Relaxed point defects in CaNbO4 (P-1)

Each is one defect in a periodic cell, named by the atoms that it adds and removes. Nearby atoms may have rearranged, and its site needn't be the most stable one. Unless it was free, the lattice is the bulk crystal's, which may come from another functional.

One Ca vacancy (Ca11Nb12O48, charge -2), loosely relaxed in r2SCAN:
71
Lattice="-3.4065 7.3209 5.962 -10.5776 -0.011 -0.0465 0.0448 -8.7931 5.9364" pbc="T T T"
Nb -1.273 -0.166 0.866
Nb -6.615 -0.137 0.917
O -5.95 -1.184 2.283
O -0.648 -1.157 2.288
O -7.445 1.039 2.29
O -2.237 1 2.284
O -7.704 -4.459 3.584
O -3.937 -2.274 3.636
O -9.164 -2.211 3.614
O -2.423 -4.483 3.653
O -7.058 0.904 3.657
O -1.859 0.855 3.66
O -3.365 3.073 3.658
O -8.596 3.264 3.717
Ca -6.274 -6.15 4.517
Ca -10.914 -0.813 4.498
Ca -10.339 4.613 4.513
Ca -5.034 4.574 4.534
Ca -0.938 -6.176 4.578
Ca -5.648 -0.824 4.55
Nb -8.625 -3.286 5.014
Nb -3.31 -3.267 5.048
Nb -8.002 2.155 4.963
Nb -2.712 2.089 5.056
O -10.16 -4.495 5.278
O -9.45 0.78 5.42
O -7.648 -7.634 5.525
O -4.741 -4.637 5.485
O -4.148 0.724 5.515
O -8.826 6.107 5.519
O -3.529 6.069 5.522
O -11.802 3.183 5.646
O -2.487 -7.549 5.692
O -1.849 -2.156 5.702
O -7.156 -2.135 5.719
O -6.502 3.198 5.707
O -7.379 -4.659 6.034
O -12.074 0.671 6.137
O -2.131 -4.684 6.191
O -6.786 0.68 6.207
O -6.175 6.047 6.173
O -11.485 6.057 6.203
O -10.453 -7.617 6.254
O -5.09 -7.609 6.394
O -9.756 -2.233 6.408
O -4.507 -2.232 6.371
O -9.143 3.116 6.44
O -3.864 3.121 6.408
Nb -11.188 -3.625 6.825
Nb -5.97 -3.605 6.803
Nb -10.59 1.782 6.812
Nb -5.329 1.77 6.857
Ca -3.614 -6.055 7.323
Ca -8.274 -0.696 7.325
Ca -2.995 -0.692 7.342
Ca -12.968 4.694 7.319
Ca -7.679 4.693 7.339
O -10.677 -4.581 8.24
O -5.303 -4.588 8.211
O -12.163 -2.391 8.181
O -6.825 -2.378 8.218
O -9.985 0.768 8.202
O -11.529 2.988 8.179
O -6.209 2.995 8.241
O -4.692 0.78 8.261
O -13.232 -0.294 9.537
O -11.825 -2.561 9.567
O -6.441 -2.526 9.592
O -8.001 -0.339 9.595
Nb -12.632 -1.272 10.975
Nb -7.367 -1.335 10.994

One Ca vacancy (Ca11Nb12O48, charge -3, atomic moments summing to 0.8 μB), loosely relaxed in r2SCAN:
71
Lattice="-3.4065 7.3209 5.962 -10.5776 -0.011 -0.0465 0.0448 -8.7931 5.9364" pbc="T T T"
Nb -1.335 -0.182 0.849
Nb -6.82 0.049 1.283
O -5.991 -1.255 2.3
O -0.686 -1.165 2.269
O -2.259 0.988 2.295
O -7.944 0.789 2.658
O -7.716 -4.485 3.548
O -2.457 -4.504 3.628
O -9.218 -2.274 3.614
O -3.917 -2.28 3.618
O -6.129 1.384 3.607
O -8.449 3.413 3.619
O -1.874 0.843 3.669
O -3.338 3.075 3.694
Ca -6.304 -6.148 4.475
Ca -10.9 -0.791 4.462
Ca -5.594 -0.794 4.531
Nb -7.839 2.006 4.523
Ca -5.058 4.535 4.543
Ca -10.276 4.628 4.538
Ca -1.015 -6.209 4.581
Nb -8.627 -3.324 5.007
Nb -3.31 -3.269 5.04
Nb -2.691 2.086 5.094
O -9.393 0.842 5.183
O -10.176 -4.528 5.299
O -4.763 -4.628 5.462
O -3.552 6.086 5.513
O -7.664 -7.593 5.562
O -4.08 0.677 5.584
O -6.502 3.082 5.611
O -11.805 3.241 5.642
O -8.891 6.089 5.606
O -2.59 -7.578 5.746
O -7.151 -2.153 5.679
O -1.839 -2.164 5.695
O -7.371 -4.667 6.047
O -11.979 0.694 6.104
O -10.519 -7.613 6.231
O -2.153 -4.691 6.208
O -6.788 0.587 6.169
O -9.122 3.174 6.197
O -6.215 5.991 6.181
O -9.743 -2.266 6.417
O -4.493 -2.225 6.358
O -3.876 3.087 6.43
O -11.543 6.187 6.376
O -5.193 -7.652 6.578
Nb -10.451 1.871 6.668
Nb -11.202 -3.639 6.84
Nb -5.967 -3.581 6.798
Nb -5.379 1.712 6.819
Ca -8.242 -0.726 7.349
Ca -2.96 -0.655 7.34
Ca -7.748 4.642 7.286
Ca -12.99 4.687 7.317
Ca -3.661 -6.093 7.381
O -9.753 0.933 8.085
O -11.472 2.993 8.119
O -5.259 -4.529 8.203
O -12.122 -2.366 8.207
O -6.819 -2.372 8.243
O -6.267 2.948 8.212
O -10.7 -4.598 8.258
O -4.767 0.732 8.265
O -13.211 -0.258 9.548
O -11.801 -2.539 9.609
O -6.469 -2.52 9.635
O -8.175 -0.456 9.67
Nb -12.627 -1.237 11.004
Nb -7.51 -1.418 11.089

One Nb vacancy (Ca12Nb11O48, charge +1), loosely relaxed in r2SCAN:
71
Lattice="-3.4065 7.3209 5.962 -10.5776 -0.011 -0.0465 0.0448 -8.7931 5.9364" pbc="T T T"
Nb -1.31 -0.218 0.855
Nb -6.561 -0.139 0.885
O -0.723 -1.219 2.26
O -2.197 1.026 2.259
O -7.47 1.42 2.318
O -5.978 -0.973 2.393
O -7.694 -4.461 3.488
O -9.281 -2.313 3.574
O -1.839 0.875 3.604
O -7.535 1.935 3.596
O -8.268 3.009 3.585
O -3.355 3.107 3.62
O -2.562 -4.603 3.668
O -3.937 -2.303 3.693
Ca -6.238 -6.201 4.418
Ca -0.945 -6.195 4.499
Ca -10.983 -0.799 4.476
Ca -5.587 -0.84 4.639
Ca -10.281 4.545 4.619
Ca -5.089 4.483 4.569
Nb -8.66 -3.235 5.014
Nb -3.339 -3.255 5.131
Nb -2.719 2.131 5.056
O -10.059 -4.645 5.436
O -9.439 0.641 5.378
O -4.14 0.729 5.45
O -4.753 -4.666 5.508
O -3.543 6.094 5.484
O -2.455 -7.556 5.642
O -7.137 -2.229 5.64
O -11.791 3.188 5.595
O -8.871 6.147 5.572
O -7.735 -7.556 5.683
O -1.836 -2.188 5.741
O -7.43 -4.722 6.037
O -6.44 3.234 6.004
O -12.097 0.715 6.106
O -2.095 -4.691 6.227
O -6.641 0.448 6.234
O -6.22 6.05 6.166
O -10.407 -7.636 6.329
O -5.11 -7.576 6.343
O -9.792 -2.253 6.342
O -11.469 6.084 6.273
O -4.505 -2.28 6.448
O -3.858 3.142 6.35
O -9.375 3.367 6.505
Nb -10.393 1.698 6.566
Nb -5.98 -3.67 6.82
Nb -5.395 1.711 6.758
Nb -11.207 -3.61 6.851
Ca -8.98 -6.022 7.103
Ca -3.616 -6.071 7.341
Ca -8.288 -0.658 7.26
Ca -12.99 4.647 7.266
Ca -2.963 -0.602 7.356
Ca -7.706 4.632 7.361
O -9.894 0.806 8.114
O -5.44 -4.705 8.22
O -10.432 -4.571 8.224
O -6.893 -2.459 8.208
O -12.107 -2.441 8.246
O -4.548 0.917 8.233
O -11.333 3.085 8.154
O -6.458 2.783 8.366
O -11.712 -2.578 9.612
O -6.575 -2.633 9.583
O -13.189 -0.33 9.575
O -7.956 -0.347 9.556
Nb -12.62 -1.352 10.972
Nb -7.339 -1.309 10.972

One Nb vacancy (Ca12Nb11O48, charge -1, atomic moments summing to 1.7 μB), loosely relaxed in r2SCAN:
71
Lattice="-3.4065 7.3209 5.962 -10.5776 -0.011 -0.0465 0.0448 -8.7931 5.9364" pbc="T T T"
Nb -1.31 -0.189 0.878
Nb -6.565 -0.116 0.922
O -2.194 1.027 2.248
O -7.561 1.347 2.195
O -0.691 -1.194 2.27
O -5.995 -0.914 2.444
O -7.948 -4.657 3.534
O -7.53 1.831 3.527
O -9.23 -2.291 3.575
O -1.797 0.894 3.619
O -8.31 2.873 3.579
O -3.335 3.117 3.612
O -2.514 -4.57 3.704
O -3.972 -2.317 3.672
Ca -6.219 -6.196 4.433
Ca -0.963 -6.17 4.457
Ca -10.987 -0.767 4.509
Ca -5.061 4.465 4.587
Ca -5.559 -0.818 4.689
Ca -10.259 4.55 4.661
Nb -8.669 -3.219 5.035
Nb -3.321 -3.306 5.057
Nb -2.705 2.122 5.053
O -9.449 0.645 5.408
O -4.124 0.749 5.446
O -4.766 -4.667 5.501
O -10.079 -4.635 5.457
O -3.525 6.095 5.503
O -7.731 -7.549 5.628
O -2.458 -7.544 5.631
O -7.131 -2.223 5.617
O -11.779 3.202 5.599
O -8.853 6.152 5.597
O -1.842 -2.21 5.731
O -6.404 3.205 5.848
O -7.427 -4.695 6.042
O -12.085 0.724 6.11
O -6.192 6.061 6.162
O -10.401 -7.621 6.324
O -2.098 -4.712 6.281
O -9.795 -2.24 6.344
O -6.577 0.406 6.32
O -3.803 3.16 6.345
O -11.456 6.091 6.281
O -5.105 -7.572 6.354
O -4.498 -2.286 6.439
O -9.402 3.407 6.536
Nb -10.36 1.76 6.581
Nb -5.956 -3.635 6.827
Nb -5.424 1.805 6.758
Nb -11.229 -3.61 6.86
Ca -8.985 -6.003 7.094
Ca -8.282 -0.61 7.259
Ca -3.001 -0.56 7.325
Ca -7.626 4.532 7.278
Ca -12.998 4.651 7.258
Ca -3.618 -6.078 7.352
O -9.815 0.899 8.145
O -5.412 -4.684 8.216
O -10.415 -4.543 8.239
O -6.925 -2.469 8.204
O -12.101 -2.425 8.25
O -4.458 1.003 8.214
O -11.722 2.807 8.226
O -6.343 2.879 8.304
O -11.693 -2.571 9.617
O -6.557 -2.622 9.585
O -13.221 -0.368 9.561
O -7.99 -0.384 9.567
Nb -12.624 -1.354 10.968
Nb -7.334 -1.328 10.979

One Nb vacancy (Ca12Nb11O48, charge -3), loosely relaxed in r2SCAN:
71
Lattice="-3.4065 7.3209 5.962 -10.5776 -0.011 -0.0465 0.0448 -8.7931 5.9364" pbc="T T T"
Nb -1.298 -0.209 0.873
Nb -6.619 -0.062 0.994
O -2.197 1.01 2.236
O -7.564 1.281 2.19
O -0.685 -1.209 2.272
O -5.974 -0.93 2.453
O -8.492 2.939 3.433
O -7.569 1.846 3.549
O -7.871 -4.582 3.568
O -9.219 -2.256 3.573
O -1.822 0.862 3.614
O -3.325 3.102 3.592
O -2.513 -4.557 3.713
O -3.972 -2.299 3.664
Ca -6.262 -6.15 4.456
Ca -0.956 -6.185 4.467
Ca -10.936 -0.749 4.521
Ca -10.049 4.415 4.578
Ca -5.075 4.448 4.581
Ca -5.599 -0.812 4.694
Nb -8.612 -3.312 4.935
Nb -3.323 -3.284 5.06
Nb -2.683 2.131 5.05
O -10.075 -4.654 5.435
O -4.153 0.772 5.42
O -4.763 -4.642 5.499
O -9.485 0.626 5.542
O -11.75 3.223 5.54
O -3.534 6.06 5.503
O -2.469 -7.552 5.646
O -7.755 -7.545 5.554
O -7.137 -2.244 5.624
O -8.865 6.165 5.619
O -1.846 -2.169 5.715
O -6.413 3.207 5.87
O -7.393 -4.722 6.116
O -12.103 0.74 6.087
O -2.105 -4.683 6.238
O -6.197 6.047 6.171
O -10.401 -7.651 6.317
O -9.775 -2.268 6.31
O -3.799 3.164 6.319
O -11.471 6.111 6.307
O -5.112 -7.557 6.389
O -4.498 -2.245 6.424
O -6.586 0.395 6.361
O -9.368 3.391 6.552
Nb -10.401 1.814 6.684
Nb -11.198 -3.582 6.818
Nb -5.957 -3.608 6.835
Nb -5.431 1.805 6.76
Ca -8.972 -6.034 7.15
Ca -8.336 -0.62 7.249
Ca -3.598 -6.066 7.333
Ca -2.999 -0.534 7.311
Ca -12.917 4.585 7.278
Ca -7.641 4.557 7.292
O -5.321 -4.61 8.22
O -10.469 -4.542 8.206
O -12.042 -2.389 8.228
O -6.917 -2.45 8.222
O -9.801 0.915 8.206
O -4.447 1.037 8.222
O -11.791 2.741 8.185
O -6.323 2.912 8.306
O -11.644 -2.577 9.599
O -6.557 -2.611 9.605
O -13.319 -0.473 9.551
O -8.026 -0.406 9.589
Nb -12.613 -1.397 10.954
Nb -7.376 -1.338 11.008

One Nb vacancy (Ca12Nb11O48, charge -5), loosely relaxed in r2SCAN:
71
Lattice="-3.4065 7.3209 5.962 -10.5776 -0.011 -0.0465 0.0448 -8.7931 5.9364" pbc="T T T"
Nb -1.287 -0.208 0.868
Nb -6.591 -0.132 0.934
O -5.976 -1.208 2.283
O -0.676 -1.208 2.273
O -2.223 0.978 2.255
O -7.337 1.062 2.309
O -7.913 -4.594 3.581
O -9.325 -2.331 3.626
O -3.892 -2.192 3.62
O -1.857 0.84 3.64
O -3.429 3.049 3.624
O -2.566 -4.575 3.731
O -6.89 1.059 3.666
Ca -9.991 4.482 4.439
Ca -0.97 -6.181 4.492
Ca -6.294 -6.149 4.455
Ca -11.001 -0.788 4.539
Ca -5.276 4.41 4.497
Ca -5.745 -0.69 4.556
Nb -8.675 -3.356 5.003
Nb -3.364 -3.225 5.03
Nb -2.733 2.128 5.087
O -4.86 -4.551 5.388
O -10.128 -4.696 5.487
O -9.539 0.596 5.514
O -4.182 0.749 5.476
O -11.768 3.195 5.53
O -3.551 6.078 5.476
O -8.79 6.162 5.538
O -7.729 -7.551 5.617
O -7.196 -2.225 5.61
O -2.444 -7.546 5.676
O -1.85 -2.198 5.73
O -6.434 3.191 5.922
O -7.411 -4.727 6.088
O -12.145 0.722 6.11
O -2.223 -4.685 6.196
O -6.186 6.044 6.153
O -11.492 6.082 6.242
O -10.353 -7.669 6.401
O -5.073 -7.57 6.376
O -9.782 -2.375 6.437
O -4.512 -2.224 6.386
O -6.623 0.379 6.446
O -3.811 3.163 6.364
O -9.366 3.355 6.483
Nb -10.426 1.818 6.657
Nb -5.997 -3.57 6.819
Nb -5.466 1.786 6.786
Nb -11.283 -3.696 6.864
Ca -8.383 -0.653 7.26
Ca -3.047 -0.548 7.33
Ca -12.92 4.592 7.277
Ca -7.682 4.572 7.274
Ca -3.601 -6.096 7.355
Ca -8.74 -5.984 7.559
O -5.235 -4.565 8.136
O -10.887 -4.841 8.216
O -12.039 -2.351 8.213
O -6.663 -2.201 8.172
O -9.834 0.922 8.192
O -11.773 2.782 8.174
O -4.456 1.047 8.258
O -6.359 2.914 8.316
O -8.271 -4.669 9.098
O -6.261 -2.347 9.539
O -11.622 -2.516 9.587
O -13.303 -0.43 9.581
O -8.053 -0.384 9.582
Nb -12.609 -1.367 10.994
Nb -7.348 -1.334 10.972

One Nb vacancy (Ca12Nb11O48, charge -2, atomic moments summing to 0.8 μB), loosely relaxed in r2SCAN:
71
Lattice="-3.4065 7.3209 5.962 -10.5776 -0.011 -0.0465 0.0448 -8.7931 5.9364" pbc="T T T"
Nb -1.306 -0.211 0.893
Nb -6.556 -0.123 0.914
O -2.199 1.017 2.236
O -7.594 1.313 2.224
O -0.697 -1.22 2.28
O -5.98 -0.911 2.442
O -7.552 1.828 3.543
O -7.883 -4.579 3.567
O -9.218 -2.245 3.58
O -1.807 0.879 3.61
O -8.311 2.879 3.575
O -3.327 3.109 3.595
O -2.527 -4.569 3.696
O -3.981 -2.331 3.671
Ca -0.952 -6.159 4.443
Ca -6.268 -6.147 4.431
Ca -10.947 -0.753 4.533
Ca -10.245 4.535 4.644
Ca -5.049 4.458 4.596
Ca -5.576 -0.842 4.694
Nb -8.614 -3.308 4.933
Nb -2.709 2.112 5.049
Nb -3.309 -3.303 5.067
O -4.15 0.747 5.42
O -10.07 -4.652 5.454
O -4.752 -4.662 5.516
O -9.489 0.688 5.476
O -3.529 6.085 5.503
O -7.731 -7.564 5.643
O -2.453 -7.543 5.616
O -7.13 -2.26 5.635
O -11.798 3.225 5.566
O -8.852 6.149 5.594
O -1.84 -2.187 5.731
O -6.419 3.193 5.831
O -7.392 -4.737 6.111
O -12.105 0.734 6.085
O -6.197 6.058 6.171
O -10.398 -7.643 6.343
O -2.072 -4.693 6.257
O -9.789 -2.252 6.31
O -6.599 0.4 6.302
O -3.824 3.155 6.32
O -11.455 6.081 6.287
O -5.101 -7.565 6.373
O -4.489 -2.275 6.441
O -9.395 3.425 6.498
Nb -10.416 1.833 6.659
Nb -5.441 1.797 6.741
Nb -11.183 -3.57 6.838
Nb -5.955 -3.629 6.845
Ca -8.993 -6.007 7.099
Ca -8.33 -0.609 7.22
Ca -3.599 -6.059 7.342
Ca -2.993 -0.544 7.319
Ca -7.638 4.534 7.278
Ca -12.944 4.569 7.294
O -5.385 -4.659 8.243
O -10.382 -4.513 8.231
O -6.923 -2.454 8.218
O -12.079 -2.4 8.242
O -9.794 0.93 8.172
O -4.484 0.995 8.205
O -11.77 2.77 8.179
O -6.35 2.885 8.293
O -11.676 -2.558 9.612
O -6.552 -2.611 9.6
O -13.262 -0.411 9.574
O -8.009 -0.393 9.565
Nb -12.627 -1.375 10.977
Nb -7.345 -1.315 10.981

One Nb vacancy (Ca12Nb11O48, charge -4, atomic moments summing to 0.8 μB), loosely relaxed in r2SCAN:
71
Lattice="-3.4065 7.3209 5.962 -10.5776 -0.011 -0.0465 0.0448 -8.7931 5.9364" pbc="T T T"
Nb -1.3 -0.204 0.882
Nb -6.599 -0.133 0.918
O -2.215 1.002 2.25
O -5.992 -1.199 2.273
O -0.678 -1.207 2.277
O -7.35 1.09 2.266
O -8.492 3.827 3.288
O -7.898 -4.605 3.589
O -9.285 -2.315 3.618
O -1.842 0.853 3.631
O -6.833 1.173 3.597
O -3.352 3.092 3.607
O -2.546 -4.545 3.722
O -3.928 -2.202 3.65
Ca -6.271 -6.153 4.463
Ca -0.975 -6.159 4.48
Ca -10.97 -0.775 4.532
Ca -5.771 -0.637 4.527
Ca -5.127 4.436 4.561
Ca -10.205 4.527 4.606
Nb -8.634 -3.346 4.989
Nb -3.34 -3.222 5.04
Nb -2.733 2.112 5.07
O -4.8 -4.59 5.439
O -10.08 -4.705 5.491
O -9.521 0.603 5.531
O -4.184 0.766 5.457
O -3.558 6.083 5.482
O -8.812 6.156 5.51
O -7.761 -7.545 5.604
O -7.146 -2.236 5.598
O -11.797 3.196 5.582
O -2.442 -7.544 5.662
O -1.82 -2.195 5.714
O -6.437 3.221 5.886
O -7.398 -4.727 6.124
O -12.135 0.721 6.095
O -2.16 -4.69 6.225
O -11.49 6.061 6.206
O -6.194 6.056 6.175
O -3.828 3.182 6.326
O -10.361 -7.664 6.393
O -5.087 -7.574 6.365
O -9.761 -2.345 6.402
O -4.475 -2.242 6.437
O -6.61 0.398 6.437
O -9.39 3.367 6.502
Nb -10.427 1.807 6.675
Nb -11.231 -3.662 6.845
Nb -5.954 -3.578 6.815
Nb -5.47 1.82 6.779
Ca -8.816 -6.108 7.344
Ca -3.624 -6.078 7.348
Ca -8.36 -0.634 7.26
Ca -3.048 -0.528 7.321
Ca -12.929 4.578 7.294
Ca -7.691 4.574 7.275
O -10.671 -4.706 8.238
O -5.305 -4.587 8.189
O -12.061 -2.363 8.197
O -6.795 -2.339 8.195
O -9.831 0.909 8.205
O -4.446 1.084 8.239
O -11.778 2.761 8.191
O -6.358 2.936 8.313
O -11.667 -2.524 9.573
O -6.393 -2.481 9.565
O -13.333 -0.436 9.57
O -8.01 -0.365 9.576
Nb -12.634 -1.375 10.968
Nb -7.351 -1.327 10.977

One O vacancy (Ca12Nb12O47, charge +2), loosely relaxed in r2SCAN:
71
Lattice="-3.4065 7.3209 5.962 -10.5776 -0.011 -0.0465 0.0448 -8.7931 5.9364" pbc="T T T"
Nb -1.324 -0.178 0.897
Nb -6.61 -0.111 0.886
O -7.609 1.24 2.191
O -0.703 -1.175 2.29
O -2.207 1.05 2.284
O -6.023 -1.02 2.36
O -7.229 1.226 3.546
O -2.468 -4.504 3.648
O -7.614 -4.394 3.559
O -9.237 -2.249 3.599
O -3.977 -2.312 3.66
O -1.823 0.903 3.654
O -3.336 3.145 3.653
Ca -6.233 -6.148 4.489
Ca -10.972 -0.862 4.495
Ca -5.036 4.599 4.539
Ca -0.982 -6.18 4.56
Ca -5.572 -0.872 4.584
Ca -10.43 4.671 4.593
Nb -8.593 -3.262 4.97
Nb -2.721 2.111 5.006
Nb -3.309 -3.302 5.062
Nb -7.857 1.819 5.24
O -10.024 -4.64 5.435
O -9.436 0.652 5.441
O -4.719 -4.653 5.539
O -4.224 0.815 5.462
O -3.552 6.111 5.521
O -7.766 -7.539 5.626
O -8.864 6.1 5.58
O -2.498 -7.559 5.686
O -1.847 -2.205 5.744
O -7.164 -2.147 5.703
O -11.831 3.203 5.652
O -6.51 3.154 5.673
O -9.135 3.107 6.033
O -7.372 -4.681 6.085
O -2.053 -4.712 6.215
O -12.097 0.685 6.156
O -6.206 6.03 6.203
O -11.48 6.081 6.192
O -10.437 -7.6 6.304
O -9.808 -2.251 6.325
O -5.133 -7.588 6.376
O -4.512 -2.224 6.376
O -6.836 0.658 6.351
O -3.839 3.172 6.445
Nb -10.629 1.791 6.748
Nb -11.169 -3.621 6.842
Nb -5.936 -3.59 6.838
Nb -5.213 1.875 6.906
Ca -8.939 -6.029 7.049
Ca -3.631 -6.05 7.326
Ca -12.959 4.715 7.327
Ca -7.726 4.707 7.348
Ca -8.369 -0.799 7.402
Ca -2.976 -0.728 7.356
O -11.348 3.098 8.139
O -10.327 -4.558 8.236
O -5.357 -4.611 8.237
O -12.137 -2.456 8.206
O -6.887 -2.44 8.243
O -4.591 0.836 8.245
O -9.919 0.874 8.154
O -6.261 2.984 8.244
O -13.258 -0.341 9.543
O -11.779 -2.566 9.58
O -6.543 -2.601 9.621
O -8.033 -0.372 9.608
Nb -12.664 -1.329 10.95
Nb -7.371 -1.337 11.01

One O vacancy (Ca12Nb12O47, charge -2), loosely relaxed in r2SCAN:
71
Lattice="-3.4065 7.3209 5.962 -10.5776 -0.011 -0.0465 0.0448 -8.7931 5.9364" pbc="T T T"
Nb -1.249 -0.113 0.818
O -8.224 -0.971 0.851
Nb -6.638 -0.064 1.341
O -0.66 -1.116 2.24
O -2.225 1.046 2.261
O -5.941 -1.39 2.395
O -7.086 0.893 3.152
O -3.907 -2.336 3.539
O -8.583 3.149 3.486
O -2.507 -4.587 3.564
O -7.703 -4.436 3.627
O -1.799 0.94 3.628
O -9.37 -2.326 3.669
O -3.326 3.108 3.669
Ca -6.34 -6.188 4.546
Ca -0.94 -6.194 4.545
Ca -10.951 -0.767 4.451
Ca -10.171 4.592 4.5
Ca -4.975 4.628 4.512
Ca -5.625 -0.881 4.565
Nb -7.873 1.944 4.66
Nb -3.314 -3.296 4.969
Nb -8.73 -3.307 5.079
Nb -2.663 2.127 5.059
O -9.376 0.777 5.271
O -6.446 3.039 5.434
O -3.44 6.17 5.446
O -10.069 -4.643 5.469
O -4.811 -4.638 5.472
O -1.858 -2.145 5.474
O -4.091 0.717 5.459
O -2.537 -7.559 5.69
O -7.223 -2.161 5.729
O -11.786 3.29 5.662
O -8.921 6.144 5.781
O -7.732 -7.449 5.914
O -2.117 -4.688 6.08
O -6.767 0.59 6.084
O -11.976 0.739 6.129
O -6.154 6.014 6.15
O -7.43 -4.666 6.174
O -9.056 3.117 6.173
O -10.469 -7.538 6.335
O -4.536 -2.197 6.266
O -3.876 3.105 6.407
O -9.879 -2.237 6.486
O -5.098 -7.62 6.63
Nb -10.483 1.902 6.739
Nb -5.946 -3.552 6.799
Nb -5.324 1.706 6.775
Nb -11.447 -3.476 7.005
Ca -9.065 -5.967 7.201
Ca -3.582 -5.999 7.322
Ca -7.691 4.639 7.271
Ca -8.288 -0.715 7.374
Ca -2.962 -0.684 7.355
Ca -13.009 4.675 7.369
O -2.163 -2.674 8.041
O -9.785 0.952 8.137
O -6.278 2.885 8.144
O -10.689 -4.637 8.229
O -5.27 -4.519 8.207
O -4.712 0.709 8.191
O -11.406 3.056 8.187
O -6.867 -2.386 8.257
O -13.112 -0.209 9.601
O -6.572 -2.58 9.655
O -8.16 -0.451 9.716
O -11.126 -2.242 10.01
Nb -12.404 -1.339 10.908
Nb -7.465 -1.391 11.132

One O vacancy (Ca12Nb12O47, charge +1, atomic moments summing to 0.7 μB), loosely relaxed in r2SCAN:
71
Lattice="-3.4065 7.3209 5.962 -10.5776 -0.011 -0.0465 0.0448 -8.7931 5.9364" pbc="T T T"
Nb -1.334 -0.168 0.895
Nb -6.606 -0.13 0.897
O -0.711 -1.164 2.292
O -5.989 -1.14 2.288
O -2.192 1.07 2.284
O -7.496 1.158 2.261
O -7.669 -4.424 3.586
O -9.272 -2.276 3.617
O -3.946 -2.298 3.645
O -7.036 0.969 3.635
O -2.457 -4.509 3.653
O -1.796 0.932 3.653
O -3.365 3.121 3.65
Ca -6.24 -6.146 4.496
Ca -10.963 -0.831 4.504
Ca -5.6 -0.83 4.538
Ca -0.98 -6.171 4.56
Ca -5.059 4.574 4.558
Ca -10.442 4.663 4.6
Nb -8.603 -3.268 4.996
Nb -3.302 -3.284 5.049
Nb -2.734 2.11 5.029
Nb -7.946 1.926 5.128
O -10.017 -4.657 5.477
O -4.724 -4.641 5.521
O -9.433 0.677 5.466
O -4.143 0.751 5.496
O -8.871 6.123 5.518
O -3.566 6.124 5.517
O -7.772 -7.529 5.643
O -2.497 -7.549 5.687
O -7.15 -2.163 5.684
O -1.83 -2.198 5.735
O -11.887 3.236 5.686
O -6.573 3.181 5.716
O -7.377 -4.687 6.116
O -12.066 0.701 6.146
O -9.247 3.196 6.051
O -2.055 -4.702 6.226
O -6.745 0.621 6.18
O -6.217 6.046 6.2
O -11.5 6.089 6.202
O -10.428 -7.594 6.324
O -5.129 -7.59 6.372
O -9.788 -2.246 6.361
O -4.492 -2.226 6.378
O -3.909 3.158 6.401
Nb -5.926 -3.58 6.83
Nb -10.619 1.839 6.757
Nb -11.166 -3.619 6.852
Nb -5.284 1.799 6.868
Ca -8.898 -6.062 7.151
Ca -3.634 -6.049 7.325
Ca -8.309 -0.715 7.344
Ca -2.977 -0.696 7.338
Ca -13.004 4.694 7.326
Ca -7.718 4.673 7.323
O -10.357 -4.562 8.25
O -5.347 -4.592 8.236
O -12.143 -2.441 8.206
O -6.862 -2.403 8.225
O -4.636 0.812 8.249
O -9.891 0.921 8.163
O -6.264 2.948 8.247
O -11.422 3.073 8.173
O -13.257 -0.325 9.547
O -11.788 -2.551 9.583
O -6.512 -2.565 9.603
O -8.016 -0.345 9.588
Nb -12.667 -1.314 10.959
Nb -7.378 -1.328 10.99

One O vacancy (Ca12Nb12O47, charge -3, atomic moments summing to 0.9 μB), loosely relaxed in r2SCAN:
71
Lattice="-3.4065 7.3209 5.962 -10.5776 -0.011 -0.0465 0.0448 -8.7931 5.9364" pbc="T T T"
O -8.241 -0.99 0.829
Nb -1.248 -0.112 0.822
Nb -6.664 -0.074 1.342
O -0.654 -1.11 2.242
O -2.226 1.035 2.283
O -6 -1.42 2.406
O -7.108 0.878 3.101
O -3.866 -2.227 3.539
O -8.608 3.13 3.453
O -7.686 -4.424 3.628
O -2.009 -4.334 3.648
O -9.383 -2.336 3.684
O -1.779 0.952 3.652
O -3.386 3.064 3.718
Ca -6.333 -6.172 4.524
Ca -10.959 -0.785 4.475
Ca -10.187 4.564 4.505
Ca -4.979 4.642 4.467
Ca -0.919 -6.189 4.559
Ca -5.592 -0.843 4.582
Nb -7.851 1.935 4.631
Nb -3.206 -3.344 4.83
Nb -8.726 -3.308 5.094
Nb -2.738 2.071 5.114
O -6.389 3.002 5.238
O -9.381 0.754 5.294
O -4.752 -4.596 5.356
O -3.45 6.175 5.427
O -10.041 -4.654 5.493
O -1.877 -2.132 5.544
O -4.1 0.713 5.497
O -2.542 -7.569 5.681
O -7.209 -2.146 5.722
O -11.824 3.274 5.697
O -8.917 6.124 5.784
O -7.731 -7.444 5.922
O -7.384 -4.659 6.141
O -6.764 0.601 6.069
O -9.063 3.128 6.109
O -6.154 6.002 6.148
O -2.116 -4.696 6.208
O -4.514 -2.2 6.244
O -11.985 0.725 6.156
O -10.47 -7.538 6.346
O -9.872 -2.235 6.497
O -3.922 3.073 6.527
O -5.101 -7.646 6.624
Nb -10.478 1.901 6.719
Nb -5.89 -3.51 6.751
Nb -5.446 1.779 6.948
Nb -11.477 -3.444 7.052
Ca -9.05 -5.95 7.186
Ca -3.005 -0.699 7.338
Ca -7.738 4.653 7.288
Ca -3.579 -6.022 7.353
Ca -8.278 -0.682 7.35
Ca -13.015 4.641 7.397
O -6.773 2.685 7.943
O -5.2 -4.481 8.149
O -2.176 -2.657 8.137
O -9.784 0.971 8.135
O -10.677 -4.614 8.25
O -6.86 -2.383 8.227
O -4.754 0.623 8.212
O -11.379 3.077 8.183
O -6.586 -2.596 9.631
O -13.088 -0.191 9.612
O -8.183 -0.477 9.709
O -11.069 -2.212 10.021
Nb -12.399 -1.348 10.907
Nb -7.468 -1.408 11.117
